Relaxed structures from a DFT study of S substituting for Si at the Σ5 (210)[001] symmetric tilt grain boundary in fluorite NiSi2

They can include metastable forms and reference structures, such as a clean host or a free molecule. Learned potentials proposed many of the starting structures, and made any amorphous part.

A periodic cell (Ni84SSi167), relaxed in r2SCAN with the first 42 atoms held:
252
Lattice="10.7722 0 0 5.3861 12.0437 0 0 0 25.7388" pbc="T T T"
Si 12.147 4.046 0.102
Si 4.014 4.057 0.12
Ni 2.696 5.966 0.09
Si 9.455 10.068 0.102
Si 12.093 10.079 0.12
Ni 10.775 11.988 0.09
Si 9.263 4.115 0.163
Si 6.57 10.136 0.163
Si 6.797 3.93 0.279
Si 14.876 9.952 0.279
Ni 10.621 0.058 0.409
Ni 7.928 6.08 0.409
Si 1.195 1.73 1.262
Si 4.316 1.717 1.298
Si 9.155 1.817 1.287
Si 12.395 7.739 1.298
Si 6.462 7.84 1.287
Si 9.274 7.751 1.262
Ni 6.696 1.787 1.36
Ni 4.003 7.809 1.36
Ni 10.716 3.628 1.915
Ni 8.023 9.65 1.915
Ni 5.268 3.761 1.99
Ni 13.347 9.783 1.99
Si 3.988 5.501 23.761
Si 6.817 5.533 23.784
Si 9.336 5.643 23.813
Si 12.13 5.596 23.805
Si 12.068 11.523 23.761
Si 9.437 11.618 23.805
Si 14.896 11.555 23.784
Si 6.643 11.665 23.813
Ni 5.478 3.757 24.126
Ni 10.667 3.772 24.136
Ni 7.974 9.794 24.136
Ni 13.557 9.779 24.126
Si 9.615 1.795 24.716
Si 6.922 7.817 24.716
Si 6.573 1.77 24.83
Si 3.88 7.792 24.83
Si 2.765 2.062 25.245
Si 10.844 8.084 25.245
Si 12.138 5.445 2.302
Si 3.982 5.641 2.287
Si 9.444 11.466 2.306
Si 12.062 11.662 2.29
Si 6.72 5.473 2.425
Si 9.371 5.472 2.36
Si 6.677 11.494 2.358
Si 14.798 11.495 2.421
Ni 2.699 1.209 3.014
Ni 10.779 7.229 3.015
Ni 8.151 1.216 3.22
Ni 5.456 7.238 3.221
Si 6.715 2.992 3.596
Si 12.109 3.007 3.648
Si 9.418 9.028 3.646
Si 14.79 9.012 3.599
Si 4.009 3.028 3.691
Si 9.449 3.016 3.737
Si 6.758 9.037 3.734
Si 12.088 9.048 3.693
Ni 2.653 4.868 4.136
Ni 10.734 10.886 4.143
Ni 8.101 4.839 4.202
Ni 5.405 10.86 4.195
Si 1.379 0.585 4.831
Si 4.023 0.606 4.829
Si 9.466 6.605 4.841
Si 12.1 6.627 4.836
Si 6.728 0.576 4.874
Si 9.458 0.575 4.904
Si 4.033 6.599 4.874
Si 6.765 6.596 4.903
Ni 5.382 2.379 5.484
Ni 10.826 2.377 5.505
Ni 8.141 8.398 5.499
Ni 13.452 8.401 5.493
Si 4.022 4.213 5.975
Si 6.746 4.181 6.002
Si 9.448 4.199 6.015
Si 12.146 4.221 5.992
Si 6.756 10.217 6.004
Si 9.452 10.242 5.998
Si 12.101 10.238 5.988
Si 14.82 10.205 5.994
Ni 8.095 12.01 6.635
Ni 5.382 5.954 6.672
Ni 10.794 5.986 6.652
Ni 13.462 11.985 6.674
Si 6.751 7.744 7.245
Si 1.369 1.745 7.267
Si 9.439 1.73 7.258
Si 4.06 1.763 7.28
Si 6.739 1.756 7.28
Si 4.038 7.763 7.282
Si 9.455 7.774 7.268
Si 12.136 7.785 7.302
Ni 5.413 9.574 7.749
Ni 2.708 3.593 7.751
Ni 8.111 3.573 7.778
Ni 10.78 9.623 7.773
Si 9.461 5.355 8.443
Si 6.757 11.371 8.421
Si 9.432 11.41 8.433
Si 4.068 5.341 8.496
Si 6.727 5.324 8.475
Si 12.125 5.36 8.458
Si 14.81 11.328 8.463
Si 12.15 11.37 8.499
Ni 10.775 1.06 9.037
Ni 8.091 7.123 9.038
Ni 5.403 1.121 9.079
Ni 13.481 7.133 9.1
Si 1.324 2.921 9.517
Si 6.782 8.973 9.528
Si 6.765 2.939 9.646
Si 9.462 2.9 9.568
Si 4.038 2.968 9.616
Si 4.085 8.956 9.639
Si 9.408 9.01 9.558
Si 12.109 8.999 9.641
Ni 5.403 4.713 10.277
Ni 10.764 4.728 10.262
Ni 13.502 10.735 10.263
Ni 8.093 10.83 10.252
Si 6.721 0.42 10.939
Si 4.103 0.547 10.905
Si 4.067 6.496 10.942
Si 9.359 6.503 10.893
Si 12.153 6.581 10.88
Si 9.505 0.382 10.958
Si 1.25 0.522 10.964
Si 6.83 6.385 10.952
Ni 5.529 8.286 11.248
Ni 8.164 2.247 11.286
Ni 2.617 2.297 11.268
Ni 10.658 8.289 11.263
Si 6.571 10.241 11.847
Si 9.062 4.282 11.851
S 12.395 4.451 12
Si 9.56 10.276 11.971
Si 5.295 3.958 12.382
Si 13.39 9.976 12.366
Ni 5.39 0.03 12.956
Si 4.099 1.942 13.001
Si 6.685 1.973 12.979
Si 9.622 1.95 13.026
Si 4.062 8.046 12.965
Si 6.874 7.953 13.042
Si 12.145 7.998 12.992
Si 1.248 2.025 13.132
Ni 2.793 6.175 13.143
Si 9.363 8.119 13.161
Ni 5.547 11.919 13.233
Ni 8.17 6.02 13.346
Si 9.652 4.231 14.148
Si 6.869 4.297 14.138
Si 14.947 10.316 14.139
Si 3.811 4.299 14.218
Ni 12.173 4.253 14.211
Si 7.022 10.217 14.163
Ni 9.458 10.259 14.239
Si 11.849 10.329 14.172
Ni 2.798 2.27 14.823
Ni 8.136 2.404 14.772
Ni 5.45 8.442 14.806
Ni 10.887 8.296 14.866
Si 4.094 0.39 15.155
Si 6.72 0.586 15.175
Si 9.483 0.556 15.206
Si 12.177 6.433 15.189
Si 4.046 6.618 15.198
Si 1.349 0.548 15.26
Si 6.768 6.588 15.255
Si 9.438 6.585 15.306
Ni 5.394 4.811 15.909
Ni 13.455 10.843 15.886
Ni 10.704 4.812 16.066
Ni 8.008 10.848 16.093
Si 1.363 3.039 16.44
Si 4.062 2.992 16.545
Si 6.751 3.014 16.522
Si 14.816 9.048 16.523
Si 9.44 9.065 16.471
Si 9.403 3.014 16.594
Si 6.718 9.043 16.617
Si 12.156 9.017 16.565
Ni 5.419 1.165 17.002
Ni 10.751 1.187 17.048
Ni 13.511 7.186 17.028
Ni 8.062 7.215 17.079
Si 4.058 5.418 17.706
Si 6.708 5.439 17.715
Si 12.129 5.444 17.732
Si 12.132 11.445 17.7
Si 9.435 11.471 17.748
Si 14.777 11.465 17.702
Si 9.396 5.447 17.763
Si 6.696 11.476 17.775
Ni 2.701 3.639 18.338
Ni 8.031 3.645 18.372
Ni 5.328 9.67 18.375
Ni 10.786 9.664 18.355
Si 1.335 1.839 18.853
Si 4.054 1.809 18.851
Si 6.705 1.806 18.863
Si 9.409 1.824 18.869
Si 4.016 7.828 18.88
Si 6.708 7.849 18.884
Si 12.137 7.832 18.86
Si 9.423 7.864 18.872
Ni 8.059 0.038 19.505
Ni 2.696 0.063 19.541
Ni 5.37 6.055 19.512
Ni 10.779 6.08 19.53
Si 6.708 4.268 20.138
Si 9.417 4.291 20.118
Si 12.12 4.269 20.138
Si 6.722 10.316 20.12
Si 9.425 10.295 20.146
Si 14.78 10.294 20.139
Si 4.018 4.255 20.152
Si 12.102 10.28 20.16
Ni 5.372 2.425 20.637
Ni 10.75 2.452 20.623
Ni 13.451 8.448 20.647
Ni 8.055 8.478 20.629
Si 6.727 0.648 21.307
Si 1.35 0.703 21.335
Si 9.401 0.665 21.296
Si 4.033 6.668 21.31
Si 6.711 6.686 21.301
Si 9.43 6.722 21.329
Si 4.006 0.68 21.369
Si 12.086 6.699 21.365
Ni 2.677 4.903 21.944
Ni 8.075 4.927 21.901
Ni 10.757 10.928 21.947
Ni 5.378 10.951 21.899
Si 6.744 3.059 22.424
Si 9.398 3.098 22.408
Si 6.702 9.122 22.411
Si 14.824 9.081 22.428
Si 4.041 3.051 22.507
Si 12.079 3.087 22.506
Si 9.387 9.111 22.509
Si 12.119 9.074 22.51
Ni 2.655 1.311 23.136
Ni 8.07 1.27 23.11
Ni 5.377 7.29 23.111
Ni 10.733 7.331 23.133

A periodic cell (Ni84SSi167), relaxed in r2SCAN with the first 42 atoms held:
252
Lattice="10.7722 0 0 5.3861 12.0437 0 0 0 25.7388" pbc="T T T"
Si 12.147 4.046 0.102
Si 4.014 4.057 0.12
Ni 2.696 5.966 0.09
Si 9.455 10.068 0.102
Si 12.093 10.079 0.12
Ni 10.775 11.988 0.09
Si 9.263 4.115 0.163
Si 6.57 10.136 0.163
Si 6.797 3.93 0.279
Si 14.876 9.952 0.279
Ni 10.621 0.058 0.409
Ni 7.928 6.08 0.409
Si 1.195 1.73 1.262
Si 4.316 1.717 1.298
Si 9.155 1.817 1.287
Si 12.395 7.739 1.298
Si 6.462 7.84 1.287
Si 9.274 7.751 1.262
Ni 6.696 1.787 1.36
Ni 4.003 7.809 1.36
Ni 10.716 3.628 1.915
Ni 8.023 9.65 1.915
Ni 5.268 3.761 1.99
Ni 13.347 9.783 1.99
Si 3.988 5.501 23.761
Si 6.817 5.533 23.784
Si 9.336 5.643 23.813
Si 12.13 5.596 23.805
Si 12.068 11.523 23.761
Si 9.437 11.618 23.805
Si 14.896 11.555 23.784
Si 6.643 11.665 23.813
Ni 5.478 3.757 24.126
Ni 10.667 3.772 24.136
Ni 7.974 9.794 24.136
Ni 13.557 9.779 24.126
Si 9.615 1.795 24.716
Si 6.922 7.817 24.716
Si 6.573 1.77 24.83
Si 3.88 7.792 24.83
Si 2.765 2.062 25.245
Si 10.844 8.084 25.245
Si 12.138 5.443 2.297
Si 3.983 5.64 2.281
Si 9.446 11.463 2.306
Si 12.063 11.663 2.288
Si 6.718 5.473 2.419
Si 9.372 5.472 2.352
Si 6.677 11.491 2.359
Si 14.798 11.495 2.421
Ni 2.699 1.204 3.013
Ni 10.782 7.23 3.005
Ni 8.152 1.217 3.218
Ni 5.454 7.241 3.215
Si 6.716 2.99 3.591
Si 12.111 3.003 3.642
Si 9.425 9.036 3.626
Si 14.792 9.016 3.594
Si 4.009 3.022 3.686
Si 9.454 3.013 3.732
Si 6.75 9.046 3.717
Si 12.085 9.052 3.688
Ni 2.656 4.86 4.126
Ni 10.736 10.89 4.145
Ni 8.104 4.84 4.189
Ni 5.403 10.863 4.199
Si 1.384 0.582 4.834
Si 4.019 0.603 4.833
Si 9.464 6.611 4.819
Si 12.109 6.625 4.814
Si 6.732 0.577 4.871
Si 9.459 0.579 4.902
Si 4.023 6.598 4.857
Si 6.772 6.6 4.882
Ni 5.38 2.373 5.476
Ni 10.836 2.375 5.499
Ni 8.142 8.418 5.452
Ni 13.45 8.404 5.478
Si 4.027 4.208 5.962
Si 6.744 4.174 5.972
Si 9.456 4.194 5.994
Si 12.155 4.217 5.984
Si 6.755 10.22 6.003
Si 9.454 10.245 5.998
Si 12.106 10.241 5.984
Si 14.812 10.209 5.992
Ni 5.377 5.955 6.638
Ni 10.805 5.989 6.619
Ni 8.095 12.007 6.644
Ni 13.464 11.987 6.671
Si 6.732 7.774 7.179
Si 9.478 7.799 7.198
Si 1.375 1.749 7.269
Si 6.729 1.744 7.275
Si 9.45 1.726 7.252
Si 4.064 1.759 7.284
Si 4.039 7.764 7.259
Si 12.135 7.792 7.284
Ni 2.724 3.59 7.744
Ni 8.112 3.555 7.743
Ni 5.399 9.585 7.754
Ni 10.79 9.629 7.775
Si 6.733 5.298 8.387
Si 9.476 5.338 8.387
Si 12.153 5.364 8.41
Si 6.759 11.37 8.435
Si 9.425 11.396 8.45
Si 4.066 5.347 8.475
Si 14.801 11.346 8.469
Si 12.143 11.381 8.498
Ni 8.096 7.133 8.894
Ni 10.783 1.079 9.041
Ni 5.39 1.124 9.084
Ni 13.483 7.144 9.066
Si 1.369 2.933 9.536
Si 6.75 8.937 9.53
Si 6.765 2.949 9.621
Si 9.463 2.918 9.555
Si 4.038 2.98 9.635
Si 4.027 8.988 9.605
Si 9.42 8.966 9.55
Si 12.115 8.995 9.646
Ni 5.429 4.741 10.242
Ni 10.837 4.697 10.195
Ni 8.083 10.737 10.25
Ni 13.479 10.764 10.273
Si 6.767 6.518 10.631
Si 9.4 6.468 10.695
Si 6.707 0.448 10.943
Si 9.494 0.423 10.949
Si 1.262 0.476 10.923
Si 4.092 0.481 10.908
Si 4.026 6.457 10.938
Si 12.18 6.5 10.871
Ni 10.687 8.223 11.247
Ni 5.381 8.345 11.232
Ni 2.617 2.239 11.255
Ni 8.154 2.297 11.271
Si 9.126 4.365 11.817
Si 6.475 10.29 11.874
Si 12.27 4.223 11.951
Si 9.568 10.199 11.958
Si 5.333 3.97 12.373
Si 13.387 9.991 12.383
S 7.127 7.446 12.543
Ni 13.449 6.037 12.941
Ni 5.354 0.031 12.983
Si 4.071 1.967 12.988
Si 6.688 1.969 12.986
Si 9.528 1.964 13.041
Si 3.977 7.991 12.994
Si 12.154 7.963 12.996
Si 1.305 2.091 13.153
Si 9.451 7.981 13.16
Ni 0.082 0.064 13.267
Ni 8.303 5.889 13.687
Si 14.957 10.334 14.14
Si 9.747 4.159 14.155
Ni 12.156 4.211 14.227
Si 3.771 4.303 14.179
Si 6.834 4.266 14.217
Ni 9.386 10.131 14.189
Si 6.913 10.173 14.168
Si 11.821 10.308 14.167
Ni 8.091 2.363 14.811
Ni 2.816 2.238 14.862
Ni 10.954 8.283 14.9
Ni 5.346 8.453 14.861
Si 4.083 0.336 15.133
Si 6.68 0.553 15.18
Si 9.459 0.553 15.233
Si 12.185 6.367 15.167
Si 4.032 6.601 15.195
Si 1.349 0.511 15.267
Si 6.754 6.609 15.355
Si 9.501 6.597 15.443
Ni 5.33 4.793 15.935
Ni 13.435 10.852 15.897
Ni 10.732 4.764 16.125
Ni 8.008 10.809 16.078
Si 1.383 2.998 16.487
Si 6.713 3.01 16.533
Si 9.445 9.033 16.47
Si 4.04 2.979 16.589
Si 9.394 2.987 16.6
Si 6.707 8.999 16.598
Si 12.17 9.027 16.602
Si 14.773 9.04 16.56
Ni 5.398 1.144 17.012
Ni 13.478 7.151 17.043
Ni 10.759 1.162 17.058
Ni 8.076 7.217 17.175
Si 4.03 5.396 17.739
Si 6.697 5.436 17.71
Si 9.416 11.45 17.743
Si 12.121 11.44 17.711
Si 14.777 11.448 17.704
Si 9.397 5.425 17.793
Si 12.128 5.415 17.782
Si 6.701 11.447 17.768
Ni 2.693 3.611 18.395
Ni 8.015 3.629 18.371
Ni 5.323 9.657 18.382
Ni 10.776 9.658 18.365
Si 1.326 1.812 18.872
Si 4.05 1.785 18.866
Si 6.696 1.787 18.868
Si 9.405 1.81 18.871
Si 4.012 7.81 18.875
Si 12.119 7.813 18.875
Si 6.702 7.85 18.923
Si 9.427 7.861 18.922
Ni 2.69 0.041 19.546
Ni 8.06 0.024 19.508
Ni 5.367 6.042 19.52
Ni 10.77 6.063 19.566
Si 6.704 4.256 20.144
Si 9.403 4.274 20.127
Si 6.714 10.299 20.126
Si 14.779 10.286 20.148
Si 4.021 4.243 20.173
Si 12.111 4.256 20.167
Si 9.42 10.283 20.157
Si 12.101 10.272 20.164
Ni 5.374 2.408 20.645
Ni 10.736 2.439 20.631
Ni 13.45 8.437 20.645
Ni 8.053 8.478 20.669
Si 6.73 0.638 21.313
Si 1.346 0.694 21.337
Si 9.395 0.654 21.302
Si 4.03 6.659 21.315
Si 6.709 6.679 21.307
Si 9.421 6.717 21.348
Si 4.002 0.669 21.369
Si 12.089 6.69 21.378
Ni 8.069 4.919 21.908
Ni 5.376 10.947 21.907
Ni 2.678 4.896 21.958
Ni 10.758 10.923 21.951
Si 6.741 3.051 22.428
Si 9.394 3.093 22.415
Si 6.696 9.122 22.426
Si 14.821 9.077 22.429
Si 4.043 3.045 22.513
Si 12.075 3.08 22.509
Si 9.388 9.111 22.522
Si 12.12 9.072 22.514
Ni 2.654 1.309 23.136
Ni 8.069 1.267 23.113
Ni 5.374 7.288 23.113
Ni 10.735 7.331 23.138

A periodic cell (Ni84SSi167), relaxed in r2SCAN with the first 42 atoms held:
252
Lattice="10.7722 0 0 5.3861 12.0437 0 0 0 25.7388" pbc="T T T"
Si 12.147 4.046 0.102
Si 4.014 4.057 0.12
Ni 2.696 5.966 0.09
Si 9.455 10.068 0.102
Si 12.093 10.079 0.12
Ni 10.775 11.988 0.09
Si 9.263 4.115 0.163
Si 6.57 10.136 0.163
Si 6.797 3.93 0.279
Si 14.876 9.952 0.279
Ni 10.621 0.058 0.409
Ni 7.928 6.08 0.409
Si 1.195 1.73 1.262
Si 4.316 1.717 1.298
Si 9.155 1.817 1.287
Si 12.395 7.739 1.298
Si 6.462 7.84 1.287
Si 9.274 7.751 1.262
Ni 6.696 1.787 1.36
Ni 4.003 7.809 1.36
Ni 10.716 3.628 1.915
Ni 8.023 9.65 1.915
Ni 5.268 3.761 1.99
Ni 13.347 9.783 1.99
Si 3.988 5.501 23.761
Si 6.817 5.533 23.784
Si 9.336 5.643 23.813
Si 12.13 5.596 23.805
Si 12.068 11.523 23.761
Si 9.437 11.618 23.805
Si 14.896 11.555 23.784
Si 6.643 11.665 23.813
Ni 5.478 3.757 24.126
Ni 10.667 3.772 24.136
Ni 7.974 9.794 24.136
Ni 13.557 9.779 24.126
Si 9.615 1.795 24.716
Si 6.922 7.817 24.716
Si 6.573 1.77 24.83
Si 3.88 7.792 24.83
Si 2.765 2.062 25.245
Si 10.844 8.084 25.245
Si 12.141 5.445 2.308
Si 3.988 5.642 2.29
Si 9.446 11.467 2.303
Si 12.064 11.664 2.288
Si 6.721 5.472 2.421
Si 9.37 5.473 2.355
Si 6.68 11.497 2.352
Si 14.8 11.496 2.42
Ni 2.701 1.21 3.011
Ni 10.774 7.231 3.012
Ni 8.153 1.221 3.219
Ni 5.466 7.24 3.222
Si 1.347 3.012 3.645
Si 6.715 2.997 3.593
Si 9.418 9.031 3.648
Si 14.8 9.016 3.586
Si 4.01 3.031 3.69
Si 9.456 3.018 3.736
Si 6.764 9.039 3.738
Si 12.085 9.05 3.683
Ni 2.664 4.87 4.148
Ni 10.734 10.891 4.144
Ni 8.102 4.841 4.195
Ni 5.414 10.865 4.188
Si 1.39 0.587 4.832
Si 4.023 0.612 4.828
Si 9.461 6.609 4.833
Si 12.105 6.628 4.819
Si 6.727 0.587 4.867
Si 9.472 0.583 4.894
Si 4.047 6.6 4.874
Si 6.776 6.602 4.906
Ni 5.375 2.389 5.479
Ni 10.845 2.382 5.5
Ni 8.145 8.406 5.518
Ni 13.461 8.404 5.464
Si 4.035 4.226 5.996
Si 6.746 4.19 5.993
Si 9.459 4.203 6
Si 12.159 4.224 6.002
Si 6.756 10.228 6.002
Si 9.463 10.248 6.003
Si 12.115 10.24 5.968
Si 14.826 10.205 5.976
Ni 10.797 5.989 6.63
Ni 8.102 12.016 6.646
Ni 5.403 5.969 6.685
Ni 13.475 11.993 6.658
Si 9.456 1.74 7.244
Si 4.043 7.763 7.248
Si 1.386 1.766 7.271
Si 4.065 1.779 7.283
Si 6.744 1.769 7.256
Si 6.767 7.756 7.27
Si 9.474 7.776 7.273
Si 12.151 7.772 7.254
Ni 8.116 3.572 7.747
Ni 2.72 3.606 7.784
Ni 5.399 9.594 7.758
Ni 10.817 9.621 7.777
Si 9.462 5.365 8.422
Si 12.133 5.384 8.44
Si 6.761 11.381 8.425
Si 9.459 11.405 8.42
Si 14.82 11.359 8.438
Si 6.757 5.338 8.475
Si 4.088 5.366 8.538
Si 12.173 11.384 8.461
Ni 5.426 1.129 9.069
Ni 10.79 1.102 9.052
Ni 8.133 7.12 9.077
Ni 13.481 7.138 9.062
Si 9.467 2.963 9.535
Si 6.8 8.953 9.51
Si 1.341 2.99 9.565
Si 4.06 2.996 9.642
Si 6.785 2.98 9.627
Si 4.084 8.9 9.614
Si 9.459 8.973 9.568
Si 12.168 8.965 9.567
Ni 10.784 4.788 10.239
Ni 8.123 10.767 10.212
Ni 5.446 4.735 10.271
Ni 13.529 10.739 10.289
Si 4.053 0.562 10.845
Si 1.32 0.501 10.903
Si 6.756 0.542 10.861
Si 9.52 0.481 10.921
Si 12.225 6.553 10.94
Si 6.832 6.412 10.985
Si 4.058 6.513 11.039
Si 9.423 6.572 10.958
Ni 5.543 8.352 11.239
Ni 2.615 2.29 11.25
Ni 8.195 2.271 11.278
Ni 10.81 8.386 11.317
Si 9.291 4.227 11.859
Si 6.703 10.229 11.907
Si 15.017 10.2 11.932
Si 12.035 10.271 11.932
Si 12.241 4.225 11.969
Si 9.495 10.279 11.985
Si 5.301 3.979 12.377
Ni 5.368 0.039 12.81
Ni 13.392 5.978 12.928
Si 4.077 1.964 12.991
Si 6.687 1.991 12.993
Si 6.868 7.879 13.037
Ni 5.483 12.005 13.012
Si 9.572 1.929 13.073
Si 1.296 2.055 13.141
Si 12.347 8.009 13.121
Ni 8.246 5.947 13.158
Si 9.325 8.103 13.152
S 14.336 9.212 13.697
Si 6.878 4.313 14.13
Si 9.643 4.221 14.184
Si 3.738 4.291 14.168
Si 6.921 10.229 14.226
Ni 12.132 4.179 14.258
Ni 9.41 10.273 14.252
Si 11.723 10.369 14.307
Ni 8.121 2.418 14.798
Ni 10.868 8.274 14.846
Ni 5.409 8.384 14.77
Ni 2.808 2.211 14.859
Si 9.468 0.44 15.149
Si 12.193 6.383 15.127
Si 4.109 0.358 15.2
Si 1.296 0.509 15.249
Si 6.75 0.606 15.239
Si 4.005 6.559 15.154
Si 6.725 6.561 15.219
Si 9.417 6.567 15.279
Ni 5.37 4.766 15.898
Ni 13.381 10.849 15.942
Ni 10.682 4.804 16.091
Ni 7.987 10.826 16.11
Si 1.357 3.02 16.459
Si 6.734 3.01 16.54
Si 9.422 9.04 16.471
Si 4.051 2.97 16.571
Si 9.392 2.983 16.605
Si 6.652 9.028 16.585
Si 12.131 8.995 16.58
Si 14.809 9.037 16.554
Ni 5.416 1.154 17.045
Ni 10.737 1.171 17.044
Ni 8.019 7.196 17.042
Ni 13.474 7.152 17.03
Si 4.042 5.407 17.686
Si 6.683 5.417 17.708
Si 12.107 11.426 17.745
Si 14.767 11.44 17.684
Si 9.373 5.441 17.772
Si 12.104 5.429 17.754
Si 6.681 11.465 17.784
Si 9.42 11.458 17.756
Ni 2.69 3.634 18.356
Ni 8.023 3.633 18.384
Ni 10.751 9.64 18.369
Ni 5.328 9.66 18.401
Si 1.323 1.825 18.851
Si 4.041 1.805 18.87
Si 6.706 1.794 18.883
Si 9.401 1.806 18.871
Si 3.995 7.819 18.863
Si 6.698 7.836 18.877
Si 9.386 7.842 18.859
Si 12.121 7.812 18.865
Ni 8.058 0.024 19.522
Ni 2.688 0.055 19.549
Ni 5.355 6.046 19.503
Ni 10.751 6.074 19.547
Si 6.697 4.264 20.139
Si 9.405 4.279 20.123
Si 12.107 4.268 20.145
Si 6.714 10.306 20.126
Si 4.011 4.249 20.156
Si 9.41 10.282 20.157
Si 12.09 10.266 20.158
Si 14.778 10.283 20.153
Ni 5.369 2.42 20.648
Ni 10.745 2.443 20.624
Ni 13.442 8.438 20.645
Ni 8.043 8.463 20.633
Si 6.723 0.643 21.318
Si 1.346 0.698 21.34
Si 9.4 0.656 21.303
Si 4.027 6.663 21.305
Si 6.698 6.676 21.296
Si 9.419 6.718 21.342
Si 4.002 0.674 21.37
Si 12.075 6.694 21.365
Ni 2.671 4.901 21.948
Ni 8.066 4.92 21.904
Ni 5.381 10.945 21.912
Ni 10.753 10.923 21.949
Si 6.741 3.053 22.429
Si 9.394 3.094 22.41
Si 6.698 9.114 22.414
Si 14.818 9.076 22.426
Si 4.037 3.052 22.512
Si 12.075 3.083 22.506
Si 9.382 9.104 22.507
Si 12.118 9.07 22.513
Ni 2.654 1.31 23.138
Ni 8.069 1.268 23.115
Ni 5.373 7.287 23.111
Ni 10.732 7.331 23.138
